Relaxed point defects in Ag2GeTe2Se (Cmc21)

Each is one defect in a periodic cell, named by the atoms that it adds and removes. Nearby atoms may have rearranged, and its site needn't be the most stable one. Unless it was free, the lattice is the bulk crystal's, which may come from another functional.

One Se vacancy (Ag16Ge8Se7Te16, charge -2), relaxed in r2SCAN:
47
Lattice="0 -7.5362 7.061 0 -7.5362 -7.061 13.2563 0 0" pbc="T T T"
Se 13.243 -10.103 -4.567
Se 6.629 -6.36 -4.568
Te 8.776 -9.78 -4.361
Te 2.006 -5.891 -4.424
Te 4.483 -9.804 -4.346
Te 11.267 -5.887 -4.327
Ag 1.991 -8.53 -3.732
Ag 11.279 -8.534 -3.68
Ge 6.625 -8.61 -3.624
Ag 4.48 -5.072 -3.573
Ag 8.77 -5.018 -3.589
Ge 0.042 -4.574 -3.16
Se 6.62 -8.661 -1.057
Se 13.237 -12.421 -1.027
Te 2.109 -9.072 -0.989
Te 11.153 -8.999 -0.931
Te 4.448 -12.792 -0.766
Te 4.494 -5.141 -0.789
Te 8.723 -5.142 -0.808
Te 1.947 -1.668 -0.841
Te 11.304 -1.655 -0.781
Te 8.817 -12.823 -0.719
Ag 1.92 -14.091 -0.06
Ge 6.617 -13.959 -0.077
Ag 8.707 -10.103 -0.06
Ge 6.61 -6.4 -0.088
Ge 13.252 -3.405 -0.116
Ag 4.467 -2.424 -0.064
Ag 8.776 -2.428 -0.073
Ge 13.252 -10.181 -0.02
Ag 4.565 -10.089 0.007
Ag 11.368 -14.091 0.051
Ag 2.418 -6.692 0.216
Ag 10.817 -6.614 0.266
Se 0.004 -10.049 2.409
Se 6.654 -6.346 2.469
Te 8.743 -9.836 2.709
Te 4.488 -9.865 2.767
Te 2.126 -5.971 2.809
Te 11.128 -6.032 2.887
Ge 6.616 -8.607 3.424
Ag 2.026 -8.662 3.514
Ge 13.244 -4.705 3.518
Ag 11.224 -8.75 3.564
Ag 4.649 -4.909 3.551
Ag 8.659 -4.858 3.612
Se 6.623 -8.663 6.003

One Se vacancy (Ag16Ge8Se7Te16, charge -1, atomic moments summing to 0.7 μB), relaxed in r2SCAN:
47
Lattice="0 -7.5362 7.061 0 -7.5362 -7.061 13.2563 0 0" pbc="T T T"
Se 13.247 -10.098 -4.608
Se 6.628 -6.373 -4.57
Te 8.771 -9.783 -4.361
Te 2.033 -5.966 -4.401
Te 4.489 -9.822 -4.343
Te 11.229 -5.968 -4.296
Ag 2.014 -8.599 -3.703
Ge 6.622 -8.614 -3.616
Ag 11.268 -8.616 -3.641
Ag 4.505 -5.074 -3.572
Ag 8.738 -4.978 -3.62
Ge 0.039 -4.66 -3.203
Se 13.238 -12.41 -1.062
Se 6.62 -8.636 -1.056
Se 6.636 -1.14 -1.056
Te 2.131 -9.121 -0.971
Te 11.131 -9.045 -0.912
Te 8.765 -12.783 -0.766
Te 4.495 -12.748 -0.79
Te 8.741 -5.168 -0.842
Te 4.481 -5.148 -0.797
Te 2.02 -1.5 -0.817
Te 11.248 -1.486 -0.719
Ge 0.004 -3.128 -0.17
Ge 6.615 -13.975 -0.07
Ag 1.992 -13.91 -0.075
Ag 8.658 -10.101 -0.054
Ge 6.61 -6.382 -0.084
Ag 4.51 -2.456 -0.053
Ag 8.752 -2.5 -0.063
Ag 11.275 -13.878 0.037
Ge 13.251 -10.188 -0.015
Ag 4.614 -10.079 0.014
Ag 2.501 -6.774 0.247
Ag 10.72 -6.698 0.317
Se 13.247 -10.109 2.429
Se 6.647 -6.375 2.466
Te 8.762 -9.826 2.703
Te 4.494 -9.897 2.766
Te 2.135 -6.009 2.822
Te 11.111 -6.064 2.912
Ge 6.616 -8.636 3.439
Ag 2.021 -8.716 3.492
Ag 4.653 -4.929 3.526
Ge 13.246 -4.736 3.47
Ag 11.239 -8.772 3.607
Ag 8.635 -4.858 3.56

One Te vacancy (Ag16Ge8Se8Te15, charge -2), relaxed in r2SCAN:
47
Lattice="0 -7.5362 7.061 0 -7.5362 -7.061 13.2563 0 0" pbc="T T T"
Se 6.541 -6.466 -4.8
Te 4.608 -9.798 -4.538
Te 8.729 -9.86 -4.325
Te 11.014 -5.962 -4.126
Ge 0.253 -5.123 -3.834
Ag 11.191 -8.679 -3.648
Ag 2.12 -9.615 -3.488
Ag 8.376 -5.048 -3.523
Ge 6.656 -8.542 -3.418
Ag 5.457 -4.65 -3.239
Se 13.178 -4.79 -1.202
Te 8.812 -12.66 -0.943
Te 11.218 -9.006 -0.852
Te 4.494 -12.539 -0.836
Te 2.106 -8.995 -0.839
Te 4.451 -5.417 -0.827
Te 8.685 -5.203 -0.77
Te 2.199 -1.479 -0.756
Te 11.103 -1.364 -0.814
Se 6.734 -8.759 -0.657
Se 13.212 -12.525 -0.577
Ag 2.155 -13.872 -0.472
Ge 6.65 -13.792 -0.184
Ag 4.702 -2.729 -0.217
Ag 1.787 -6.321 -0.143
Ag 11.229 -6.319 -0.137
Ge 13.23 -2.634 -0.127
Ag 8.65 -2.518 -0.006
Ge 0.02 -10.231 0.104
Ag 8.867 -10.129 0.129
Ge 6.616 -6.504 0.083
Ag 11.027 -13.902 0.236
Ag 4.539 -9.938 0.156
Se 13.161 -2.681 2.368
Se 0.004 -10.189 2.556
Se 6.534 -6.319 2.569
Te 11.147 -6.166 2.625
Te 2.01 -6.077 2.618
Te 8.763 -9.902 2.856
Te 4.453 -9.837 2.886
Ag 8.755 -5.007 3.358
Ag 11.237 -8.74 3.517
Ge 6.629 -8.59 3.454
Ag 4.329 -4.819 3.474
Ag 1.923 -8.627 3.591
Ge 13.168 -4.828 3.621
Se 6.622 -8.543 5.957

One Ag vacancy (Ag15Ge8Se8Te16, charge -1), relaxed in r2SCAN:
47
Lattice="0 -7.5362 7.061 0 -7.5362 -7.061 13.2563 0 0" pbc="T T T"
Te 2.068 -5.998 -4.714
Se 0.079 -10.165 -4.582
Se 6.64 -6.421 -4.564
Te 4.515 -9.904 -4.276
Te 8.777 -9.852 -4.34
Te 11.137 -6.097 -4.295
Ge 6.637 -8.657 -3.586
Ag 2.108 -8.517 -3.615
Ag 4.46 -5.124 -3.575
Ge 0.048 -4.879 -3.646
Ag 11.29 -8.784 -3.538
Ag 8.67 -4.96 -3.541
Se 0.02 -4.91 -1.069
Se 0.166 -12.434 -1.028
Se 6.569 -8.692 -1.031
Se 6.638 -1.153 -1.038
Te 2.129 -8.955 -0.856
Te 8.802 -12.782 -0.814
Te 11.12 -8.954 -0.776
Te 4.491 -5.163 -0.802
Te 8.742 -5.248 -0.788
Te 11.174 -1.416 -0.745
Te 2.091 -1.26 -0.687
Te 4.395 -12.955 -0.632
Ge 6.65 -13.97 -0.075
Ge 0.004 -10.196 -0.101
Ge 6.59 -6.434 -0.058
Ge 0.069 -2.666 -0.093
Ag 11.361 -13.779 0.001
Ag 4.53 -10.243 -0.041
Ag 8.638 -10.117 -0.036
Ag 2.057 -6.324 0.01
Ag 11.254 -6.293 0.026
Ag 8.703 -2.563 -0.047
Ag 4.505 -2.498 -0.002
Se 0.006 -10.147 2.465
Se 6.563 -6.404 2.501
Te 8.752 -9.838 2.718
Te 4.497 -9.933 2.75
Te 2.113 -6.096 2.763
Te 11.137 -6.088 2.777
Ge 6.598 -8.66 3.462
Ag 8.632 -4.981 3.487
Ge 0.002 -4.835 3.523
Ag 2.061 -8.758 3.61
Ag 11.24 -8.766 3.556
Ag 4.547 -4.994 3.713

One Ge vacancy (Ag16Ge7Se8Te16, charge -2), relaxed in r2SCAN:
47
Lattice="0 -7.5362 7.061 0 -7.5362 -7.061 13.2563 0 0" pbc="T T T"
Se 6.286 -6.493 -4.618
Se 0.057 -10.22 -4.533
Te 4.613 -10.073 -4.429
Te 1.79 -6.191 -4.351
Te 8.801 -9.808 -4.34
Te 12.226 -6.194 -4.209
Ag 2.261 -8.817 -3.741
Ag 11.287 -8.688 -3.675
Ge 6.608 -8.703 -3.576
Ag 4.599 -4.775 -3.376
Ag 7.836 -4.785 -3.399
Se 13.25 -12.323 -1.064
Se 13.163 -4.82 -1.126
Te 2.092 -8.873 -0.955
Se 6.625 -8.705 -0.981
Te 11.08 -8.87 -0.879
Te 8.771 -5.22 -0.853
Te 2.037 -1.432 -0.886
Te 4.512 -12.633 -0.788
Te 11.156 -1.443 -0.823
Te 4.401 -5.332 -0.699
Te 8.886 -12.82 -0.597
Ag 4.479 -2.584 -0.183
Ge 6.621 -13.916 -0.091
Ge 13.229 -10.029 -0.057
Ge 6.643 -6.436 -0.069
Ag 2.091 -13.842 -0.006
Ag 8.738 -10.092 0.016
Ag 4.451 -9.969 0.049
Ag 1.659 -6.303 0.026
Ge 13.242 -2.785 -0.021
Ag 8.684 -2.528 -0.048
Ag 11.383 -6.269 0.081
Ag 11.436 -13.99 0.265
Se 13.24 -10.418 2.248
Se 6.764 -6.421 2.507
Te 2.131 -6.15 2.743
Te 8.805 -9.889 2.78
Te 4.376 -9.713 2.791
Te 11.134 -6.143 2.817
Ge 6.641 -8.679 3.431
Ag 11.614 -8.816 3.499
Ag 1.506 -8.748 3.457
Ag 4.653 -5.157 3.527
Ge 0.022 -4.883 3.516
Ag 8.798 -4.874 3.715
Se 6.598 -8.638 5.986

One Ge vacancy (Ag16Ge7Se8Te16, charge -1, atomic moments summing to 0.7 μB), loosely relaxed in r2SCAN:
47
Lattice="0 -7.5362 7.061 0 -7.5362 -7.061 13.2563 0 0" pbc="T T T"
Se 6.327 -6.478 -4.596
Te 4.615 -10.057 -4.397
Te 1.747 -6.31 -4.443
Te 8.807 -9.79 -4.34
Te 12.243 -6.318 -4.348
Ag 2.22 -8.884 -3.665
Ge 6.622 -8.697 -3.568
Ag 11.305 -8.767 -3.541
Ag 7.891 -4.753 -3.385
Ag 4.729 -4.706 -3.331
Se 13.151 -4.817 -1.202
Se 0.014 -12.324 -1.077
Se 6.622 -8.69 -1.014
Te 2.08 -8.87 -0.898
Te 2.052 -1.461 -0.857
Te 4.538 -12.622 -0.768
Te 11.08 -8.86 -0.79
Te 8.762 -5.203 -0.822
Te 11.155 -1.41 -0.767
Te 8.838 -12.774 -0.664
Te 4.378 -5.305 -0.698
Ag 2.114 -13.86 -0.11
Ge 6.627 -13.933 -0.074
Ge 6.621 -6.417 -0.086
Ag 4.518 -2.58 -0.133
Ag 8.705 -10.083 0.035
Ge 13.224 -10.055 -0.022
Ag 4.474 -9.949 0.048
Ag 1.651 -6.284 0.007
Ge 13.226 -2.801 -0.039
Ag 8.663 -2.513 -0.046
Ag 11.352 -13.875 0.12
Ag 11.38 -6.223 0.084
Se 0.006 -10.465 2.296
Se 6.728 -6.413 2.478
Se 0.042 -2.71 2.507
Te 2.124 -6.158 2.723
Te 8.819 -9.859 2.792
Te 4.373 -9.706 2.788
Te 11.138 -6.177 2.82
Ge 6.638 -8.662 3.418
Ag 11.637 -8.831 3.544
Ag 1.508 -8.732 3.5
Ag 4.633 -5.153 3.543
Ge 0.014 -4.902 3.496
Ag 8.777 -4.886 3.631
Se 6.593 -8.634 5.992

One Ge vacancy (Ag16Ge7Se8Te16, charge -3, atomic moments summing to 0.7 μB), relaxed in r2SCAN:
47
Lattice="0 -7.5362 7.061 0 -7.5362 -7.061 13.2563 0 0" pbc="T T T"
Se 6.588 -6.413 -4.571
Se 13.207 -10.118 -4.505
Te 4.509 -9.902 -4.372
Te 1.808 -6.029 -4.384
Te 8.724 -9.936 -4.345
Te 11.522 -5.89 -4.147
Ag 2.098 -8.618 -3.672
Ag 11.036 -8.497 -3.728
Ag 8.859 -5.226 -3.665
Ge 6.616 -8.667 -3.595
Ag 4.321 -5.218 -3.559
Se 13.253 -4.836 -1.063
Se 13.201 -12.328 -1.02
Se 6.608 -8.687 -0.993
Se 6.67 -1.143 -1.037
Te 2.124 -8.889 -0.893
Te 11.129 -8.867 -0.896
Te 8.804 -5.272 -0.876
Te 2.08 -1.448 -0.866
Te 4.496 -12.721 -0.76
Te 4.452 -5.259 -0.769
Te 11.21 -1.417 -0.817
Te 8.788 -12.745 -0.703
Ge 6.626 -13.966 -0.063
Ge 6.639 -6.403 -0.079
Ag 8.786 -2.603 -0.073
Ag 4.548 -2.548 -0.105
Ag 1.991 -13.885 -0.021
Ag 8.74 -10.016 0.017
Ge 13.246 -10.038 -0.005
Ge 0.016 -2.777 0.01
Ag 4.498 -10.038 0.085
Ag 1.847 -6.286 0.072
Ag 11.381 -6.261 0.084
Ag 11.181 -13.969 0.301
Se 0.031 -10.306 2.319
Se 6.657 -6.446 2.466
Te 4.436 -9.976 2.85
Te 8.805 -9.948 2.784
Te 11.143 -6.131 2.825
Te 2.121 -6.046 2.812
Ag 1.855 -8.761 3.389
Ge 6.622 -8.743 3.437
Ag 11.422 -8.85 3.451
Ag 4.661 -4.998 3.545
Ag 8.684 -5.036 3.604
Ge 13.237 -4.8 3.553

One interstitial Se atom (Ag16Ge8Se9Te16, charge -2), loosely relaxed in r2SCAN:
49
Lattice="0 -7.5362 7.061 0 -7.5362 -7.061 13.2563 0 0" pbc="T T T"
Se 5.196 -8.239 -5.795
Te 8.606 -9.789 -4.498
Te 2.286 -6.087 -4.365
Te 11.191 -6.097 -4.272
Se 7.024 -5.966 -4.255
Ge 6.575 -8.302 -3.829
Ag 11.067 -8.807 -3.664
Ag 1.838 -8.689 -3.557
Ge 0.113 -4.948 -3.616
Ag 4.773 -4.799 -3.519
Te 4.364 -9.985 -3.398
Ag 9.021 -4.674 -3.186
Se 6.777 -8.509 -1.076
Se 13.228 -4.925 -1.066
Te 4.546 -12.73 -1.03
Se 0.052 -12.448 -1.007
Te 11.053 -9.053 -0.884
Te 8.71 -12.878 -0.834
Te 2.002 -8.942 -0.778
Te 4.551 -5.201 -0.775
Te 11.135 -1.349 -0.771
Te 2.218 -1.602 -0.634
Te 8.894 -5.05 -0.492
Ag 4.687 -10.057 -0.338
Ag 8.578 -10.232 -0.191
Ag 8.502 -2.282 -0.237
Ag 2.215 -13.895 -0.121
Ge 13.219 -2.669 -0.11
Ge 6.506 -14.102 -0.006
Ag 11.199 -13.715 0.031
Ge 13.182 -10.193 -0.042
Ag 11.283 -6.472 0.045
Ge 6.745 -6.38 -0.041
Ag 2.046 -6.285 -0.022
Ag 4.343 -3.187 0.967
Te 4.544 -9.837 2.407
Se 6.681 -6.41 2.426
Se 0.067 -10.216 2.533
Te 8.92 -9.823 2.518
Se 13.191 -2.686 2.465
Te 1.988 -6.339 2.753
Te 11.094 -6.083 2.794
Ge 6.725 -8.728 3.239
Ag 4.454 -5.168 3.17
Ag 11.327 -8.751 3.541
Ag 8.626 -4.853 3.533
Ge 13.244 -4.907 3.495
Ag 2.219 -9.007 3.688
Se 6.49 -8.74 5.562

One interstitial Se atom (Ag16Ge8Se9Te16, charge -1, atomic moments summing to 0.7 μB), loosely relaxed in r2SCAN:
49
Lattice="0 -7.5362 7.061 0 -7.5362 -7.061 13.2563 0 0" pbc="T T T"
Se 5.117 -8.29 -5.755
Te 8.644 -9.799 -4.489
Te 2.31 -6.09 -4.387
Te 11.219 -6.106 -4.265
Se 7.049 -5.989 -4.333
Ge 6.614 -8.324 -3.834
Ag 11.102 -8.806 -3.615
Ag 1.813 -8.676 -3.567
Ge 0.139 -4.947 -3.616
Ag 4.792 -4.836 -3.551
Te 4.378 -10 -3.376
Ag 9.02 -4.675 -3.259
Se 6.741 -8.514 -1.097
Se 13.226 -4.924 -1.065
Te 4.527 -12.764 -0.986
Se 0.043 -12.464 -1.005
Te 8.694 -12.821 -0.813
Te 11.099 -9.026 -0.838
Te 1.987 -8.921 -0.786
Te 4.531 -5.217 -0.802
Te 11.127 -1.352 -0.793
Te 8.862 -5.063 -0.573
Te 2.224 -1.635 -0.642
Ag 4.6 -10.047 -0.383
Ag 8.604 -10.155 -0.186
Ag 8.503 -2.299 -0.214
Ag 2.142 -13.947 -0.116
Ge 6.723 -6.376 -0.055
Ge 13.209 -2.668 -0.115
Ge 6.544 -14.093 0.025
Ag 11.191 -13.741 0.044
Ge 13.204 -10.228 -0.009
Ag 11.26 -6.423 0.045
Ag 2.022 -6.277 -0.001
Ag 4.285 -3.223 0.967
Te 4.597 -9.852 2.409
Se 6.681 -6.375 2.422
Se 13.183 -2.684 2.443
Se 0.102 -10.212 2.541
Te 8.931 -9.786 2.529
Te 1.991 -6.336 2.762
Te 11.096 -6.088 2.794
Ag 4.453 -5.162 3.207
Ge 6.748 -8.677 3.254
Ag 11.353 -8.748 3.527
Ag 8.64 -4.868 3.536
Ge 13.24 -4.905 3.49
Ag 2.258 -8.996 3.669
Se 6.474 -8.688 5.615

One interstitial Te atom (Ag16Ge8Se8Te17, charge -2), relaxed in r2SCAN:
49
Lattice="0 -7.5362 7.061 0 -7.5362 -7.061 13.2563 0 0" pbc="T T T"
Se 13.223 -10.16 -4.53
Te 1.992 -5.967 -4.438
Te 11.243 -5.97 -4.368
Te 4.574 -9.775 -4.324
Te 8.655 -9.803 -4.283
Se 6.642 -6.337 -4.081
Ag 2.072 -8.615 -3.817
Ag 11.158 -8.622 -3.771
Ag 4.382 -5.151 -3.403
Ag 8.868 -4.985 -3.448
Ge 6.615 -8.522 -3.314
Ge 0.005 -4.579 -3.274
Se 0.005 -12.255 -1.079
Te 2.094 -8.756 -1.063
Te 11.098 -8.774 -1.031
Te 8.685 -13.115 -0.868
Se 6.59 -8.554 -0.855
Te 2.088 -1.558 -0.858
Te 4.58 -13.152 -0.804
Te 11.163 -1.484 -0.799
Te 8.774 -5.075 -0.686
Te 4.402 -5.04 -0.658
Se 13.21 -5.137 -0.466
Ag 9.041 -10.301 -0.198
Ge 13.234 -9.942 -0.229
Ag 1.902 -13.956 -0.09
Ag 4.232 -10.094 -0.125
Ge 6.578 -6.25 -0.096
Ag 11.329 -13.842 -0.035
Ge 13.235 -2.831 0.04
Ag 4.7 -2.365 -0.011
Ag 8.63 -2.413 0.027
Ge 6.652 -14.775 0.218
Ag 2.175 -6.378 0.322
Ag 11.009 -6.378 0.323
Te 6.589 -11.591 0.584
Se 13.246 -10.148 2.155
Se 6.541 -6.459 2.397
Te 8.866 -9.921 2.561
Te 4.325 -10.031 2.651
Te 2.206 -6.053 3.049
Ge 6.578 -8.824 3.13
Te 11.019 -6.126 3.053
Ag 1.815 -8.771 3.441
Ag 11.431 -8.841 3.507
Ag 8.458 -4.888 3.528
Ge 13.23 -4.861 3.511
Ag 4.736 -4.799 3.636
Se 6.662 -9.03 5.503

One interstitial Ag atom (Ag17Ge8Se8Te16, charge +1), relaxed in r2SCAN:
49
Lattice="0 -7.5362 7.061 0 -7.5362 -7.061 13.2563 0 0" pbc="T T T"
Se 6.628 -6.352 -4.582
Te 2.126 -6.068 -4.361
Te 8.804 -9.75 -4.286
Te 11.135 -6.115 -4.308
Te 4.459 -9.783 -4.238
Ge 6.627 -8.553 -3.556
Ge 13.254 -4.868 -3.599
Ag 1.864 -8.664 -3.505
Ag 4.578 -5.009 -3.496
Ag 8.7 -4.974 -3.546
Ag 11.414 -8.719 -3.444
Se 0.002 -4.916 -1.057
Se 13.255 -12.439 -1.044
Se 6.634 -8.718 -1.037
Se 6.629 -1.149 -1.037
Te 8.76 -12.781 -0.86
Te 4.494 -12.743 -0.804
Te 2.132 -8.998 -0.798
Te 8.753 -5.245 -0.796
Te 2.11 -1.45 -0.809
Te 11.151 -1.415 -0.777
Te 11.125 -8.968 -0.738
Te 4.502 -5.217 -0.743
Ge 6.624 -13.955 -0.093
Ge -0.001 -10.208 -0.058
Ge 6.627 -6.494 -0.065
Ge 13.252 -2.689 -0.072
Ag 2.039 -13.863 -0.047
Ag 11.223 -13.822 0.004
Ag 8.677 -10.16 -0.02
Ag 4.592 -10.104 0.024
Ag 2.009 -6.352 -0.001
Ag 11.253 -6.306 0.035
Ag 8.736 -2.561 -0.02
Ag 4.538 -2.521 0.025
Ag 6.639 -3.744 1.469
Se 0.008 -10.171 2.487
Se 6.626 -6.48 2.456
Se 0.004 -2.679 2.464
Te 8.776 -9.869 2.717
Te 2.144 -6.077 2.735
Te 4.481 -9.901 2.765
Te 11.115 -6.108 2.776
Ag 8.624 -4.93 3.442
Ag 11.24 -8.77 3.537
Ag 2.032 -8.723 3.512
Ge 6.626 -8.742 3.497
Ag 4.647 -4.964 3.5
Ge 13.254 -4.898 3.474

One interstitial Ge atom (Ag16Ge9Se8Te16, charge +2), relaxed in r2SCAN:
49
Lattice="0 -7.5362 7.061 0 -7.5362 -7.061 13.2563 0 0" pbc="T T T"
Se 6.631 -6.337 -4.576
Te 4.475 -9.837 -4.266
Te 8.769 -9.794 -4.304
Te 2.17 -6.061 -4.335
Te 11.132 -6.136 -4.329
Ge 0.007 -4.898 -3.607
Ag 1.821 -8.653 -3.513
Ag 11.434 -8.72 -3.451
Ge 6.615 -8.517 -3.531
Ag 4.611 -4.959 -3.473
Ag 8.713 -4.975 -3.535
Se 0.003 -4.916 -1.067
Se 0.01 -12.452 -1.047
Se 6.64 -8.689 -1.027
Se 6.63 -1.146 -1.043
Te 8.772 -12.763 -0.811
Te 4.482 -12.724 -0.764
Te 2.142 -9.001 -0.821
Te 11.125 -8.984 -0.758
Te 8.793 -5.23 -0.787
Te 2.104 -1.441 -0.835
Te 11.148 -1.415 -0.806
Te 4.471 -5.219 -0.74
Ge 6.621 -13.937 -0.09
Ge 0.007 -10.227 -0.07
Ge 6.637 -6.452 -0.056
Ge 13.25 -2.688 -0.086
Ag 2.033 -13.879 -0.012
Ag 11.241 -13.836 -0.013
Ag 4.596 -10.073 0.032
Ag 8.679 -10.129 0
Ag 1.977 -6.371 -0.001
Ag 11.283 -6.334 0.021
Ag 4.524 -2.517 -0.013
Ag 8.736 -2.548 -0.033
Ge 6.616 -3.734 1.444
Se 0.001 -2.687 2.45
Se 13.252 -10.202 2.474
Se 6.63 -6.441 2.48
Te 8.779 -9.869 2.731
Te 2.135 -6.093 2.727
Te 4.47 -9.87 2.768
Te 11.115 -6.105 2.759
Ag 11.251 -8.759 3.507
Ag 1.995 -8.736 3.485
Ge 6.629 -8.748 3.498
Ag 8.646 -4.968 3.516
Ge 13.254 -4.902 3.473
Ag 4.608 -5.013 3.56

One interstitial Ge atom (Ag16Ge9Se8Te16, charge +1, atomic moments summing to 0.6 μB), relaxed in r2SCAN:
49
Lattice="0 -7.5362 7.061 0 -7.5362 -7.061 13.2563 0 0" pbc="T T T"
Se 6.615 -6.338 -4.574
Te 2.165 -6.066 -4.337
Te 11.131 -6.149 -4.336
Te 4.454 -9.843 -4.232
Te 8.783 -9.794 -4.245
Ag 8.696 -4.974 -3.571
Ge 0.001 -4.905 -3.62
Ag 11.454 -8.731 -3.467
Ag 1.821 -8.65 -3.499
Ge 6.605 -8.512 -3.488
Ag 4.618 -4.944 -3.485
Se 0.009 -12.446 -1.055
Se 0.004 -4.917 -1.074
Se 6.637 -1.179 -0.958
Se 6.65 -8.663 -0.948
Te 8.77 -12.764 -0.838
Te 4.494 -12.736 -0.811
Te 2.148 -8.998 -0.809
Te 11.122 -8.981 -0.771
Te 4.47 -5.201 -0.764
Te 8.794 -5.221 -0.834
Te 2.096 -1.424 -0.835
Te 11.144 -1.414 -0.809
Ge 6.626 -13.951 -0.063
Ge 0.002 -10.216 -0.076
Ge 13.248 -2.681 -0.098
Ag 2.052 -13.851 -0.018
Ag 11.229 -13.829 -0.027
Ag 8.684 -10.152 0
Ag 4.616 -10.104 0.01
Ag 1.99 -6.364 -0.002
Ge 6.639 -6.416 -0.05
Ag 11.267 -6.328 0.013
Ag 8.758 -2.572 0.017
Ag 4.509 -2.509 0.016
Ge 6.619 -3.689 1.423
Se 0.021 -2.698 2.442
Se 13.235 -10.206 2.473
Se 6.642 -6.444 2.463
Te 4.478 -9.877 2.749
Te 8.758 -9.881 2.729
Te 2.133 -6.114 2.734
Te 11.109 -6.118 2.755
Ag 2.009 -8.772 3.476
Ag 11.218 -8.779 3.5
Ag 4.635 -5.008 3.517
Ag 8.634 -4.951 3.491
Ge 13.25 -4.916 3.461
Ge 6.621 -8.709 3.55

Se in place of one Ag atom (Ag15Ge8Se9Te16, charge +1), loosely relaxed in r2SCAN:
48
Lattice="0 -7.5362 7.061 0 -7.5362 -7.061 13.2563 0 0" pbc="T T T"
Se 6.653 -6.441 -4.572
Te 8.727 -9.892 -4.363
Te 11.099 -6.116 -4.386
Te 4.483 -9.93 -4.252
Te 2.225 -6.1 -4.13
Ge 13.177 -4.834 -3.665
Ag 1.983 -8.859 -3.593
Ge 6.618 -8.684 -3.58
Ag 11.156 -8.749 -3.555
Ag 8.659 -4.951 -3.548
Ag 4.794 -4.928 -3.459
Se 0.089 -12.384 -1.117
Se 13.17 -4.902 -1.092
Se 6.569 -8.682 -1.034
Te 2.195 -1.758 -0.889
Te 8.783 -12.706 -0.808
Te 2.044 -8.927 -0.842
Te 11.046 -8.9 -0.818
Te 8.714 -5.195 -0.81
Te 11.14 -1.346 -0.798
Te 4.569 -12.644 -0.747
Te 4.479 -5.195 -0.745
Ge 13.157 -10.17 -0.167
Ag 11.33 -13.721 -0.066
Ge 6.606 -6.433 -0.067
Ag 1.967 -6.286 -0.066
Ge 13.187 -2.683 -0.087
Ag 8.694 -2.524 -0.062
Ge 6.716 -13.972 -0.032
Ag 8.623 -10.052 -0.025
Ag 11.179 -6.275 -0.001
Ag 4.469 -9.925 0.063
Ag 4.777 -2.576 0.098
Se 2.792 -14.25 0.446
Se 13.254 -10.16 2.389
Se 13.173 -2.62 2.447
Se 6.582 -6.39 2.495
Te 8.762 -9.841 2.714
Te 2.027 -6.068 2.684
Te 11.072 -6.114 2.731
Te 4.473 -9.843 2.806
Ge 6.637 -8.623 3.438
Ag 11.254 -8.768 3.514
Ag 1.969 -8.679 3.507
Ag 4.466 -5.065 3.533
Ag 8.625 -4.991 3.507
Ge 13.161 -4.84 3.468
Se 6.643 -8.632 5.999

Te in place of one Ag atom (Ag15Ge8Se8Te17, charge +1), relaxed in r2SCAN:
48
Lattice="0 -7.5362 7.061 0 -7.5362 -7.061 13.2563 0 0" pbc="T T T"
Se 6.651 -6.445 -4.583
Te 8.719 -9.877 -4.363
Te 11.08 -6.113 -4.416
Te 4.47 -9.947 -4.225
Te 2.223 -5.979 -3.878
Ag 1.973 -8.789 -3.634
Ge 6.603 -8.684 -3.576
Ag 11.16 -8.743 -3.577
Ag 8.657 -4.953 -3.56
Ge 13.12 -4.814 -3.622
Ag 4.929 -4.85 -3.396
Se 0.136 -12.375 -1.132
Se 13.026 -4.951 -1.062
Se 6.561 -8.681 -1.031
Te 2.228 -2.053 -1.046
Te 2.03 -8.912 -0.86
Te 4.556 -12.67 -0.77
Te 8.796 -12.688 -0.799
Te 11.04 -8.941 -0.844
Te 8.697 -5.188 -0.82
Te 11.168 -1.328 -0.794
Te 4.485 -5.165 -0.705
Ge 13.159 -10.172 -0.16
Ag 11.375 -13.698 -0.087
Ge 6.598 -6.432 -0.066
Ag 1.931 -6.252 -0.136
Ge 13.19 -2.723 -0.111
Ag 8.738 -2.517 -0.058
Ge 6.73 -13.956 -0.043
Ag 8.609 -10.042 -0.015
Ag 4.441 -9.935 0.031
Ag 11.071 -6.352 0.044
Ag 4.89 -2.539 0.137
Te 2.704 -14.413 0.54
Se 13.245 -10.152 2.39
Se 13.185 -2.605 2.425
Se 6.609 -6.38 2.491
Te 2.023 -6.046 2.626
Te 8.77 -9.836 2.718
Te 4.486 -9.82 2.781
Te 11.071 -6.1 2.766
Ge 6.648 -8.61 3.426
Ag 11.256 -8.762 3.519
Ag 1.964 -8.632 3.463
Ag 4.468 -5.094 3.506
Ag 8.631 -4.969 3.524
Ge 13.174 -4.824 3.456
Se 6.694 -8.616 5.986

Ag in place of one Se atom (Ag17Ge8Se7Te16, charge +1), relaxed in r2SCAN:
48
Lattice="0 -7.5362 7.061 0 -7.5362 -7.061 13.2563 0 0" pbc="T T T"
Se 6.594 -6.406 -4.581
Se 13.248 -10.038 -4.468
Te 2.123 -6.123 -4.513
Te 8.751 -9.848 -4.374
Te 11.101 -6.12 -4.417
Te 4.515 -9.905 -4.332
Ag 2.135 -8.684 -3.635
Ge 6.629 -8.643 -3.609
Ag 4.507 -5.022 -3.596
Ag 8.667 -4.972 -3.639
Ag 11.162 -8.692 -3.547
Ge 0.013 -5.021 -3.465
Se 13.253 -12.385 -1.064
Se 6.625 -8.632 -1.06
Te 2.105 -8.988 -0.885
Ag 0.038 -5.155 -0.885
Te 8.756 -5.141 -0.871
Te 4.528 -12.658 -0.818
Te 8.738 -12.701 -0.801
Te 11.146 -8.943 -0.814
Te 4.512 -5.114 -0.831
Te 2.06 -1.47 -0.796
Te 11.204 -1.441 -0.688
Ag 2.076 -13.856 -0.203
Ge 6.619 -13.944 -0.072
Ag 11.212 -13.802 -0.1
Ge 6.627 -6.387 -0.104
Ag 8.7 -2.488 -0.073
Ge 0 -10.17 0.011
Ag 4.582 -10.001 0.015
Ag 8.672 -10.036 -0.033
Ag 4.541 -2.45 -0.035
Ge 0.004 -2.814 0.086
Ag 2.366 -6.535 0.173
Ag 10.925 -6.46 0.222
Se 6.647 -6.411 2.442
Se 13.247 -10.284 2.49
Te 8.802 -9.827 2.72
Te 4.478 -9.863 2.765
Te 2.114 -6.063 2.823
Te 11.124 -6.113 2.893
Ge 6.637 -8.657 3.432
Ag 1.951 -8.78 3.505
Ag 4.651 -5.017 3.494
Ag 8.618 -4.934 3.516
Ge 13.243 -4.767 3.492
Ag 11.313 -8.815 3.628
Se 6.621 -8.637 5.998
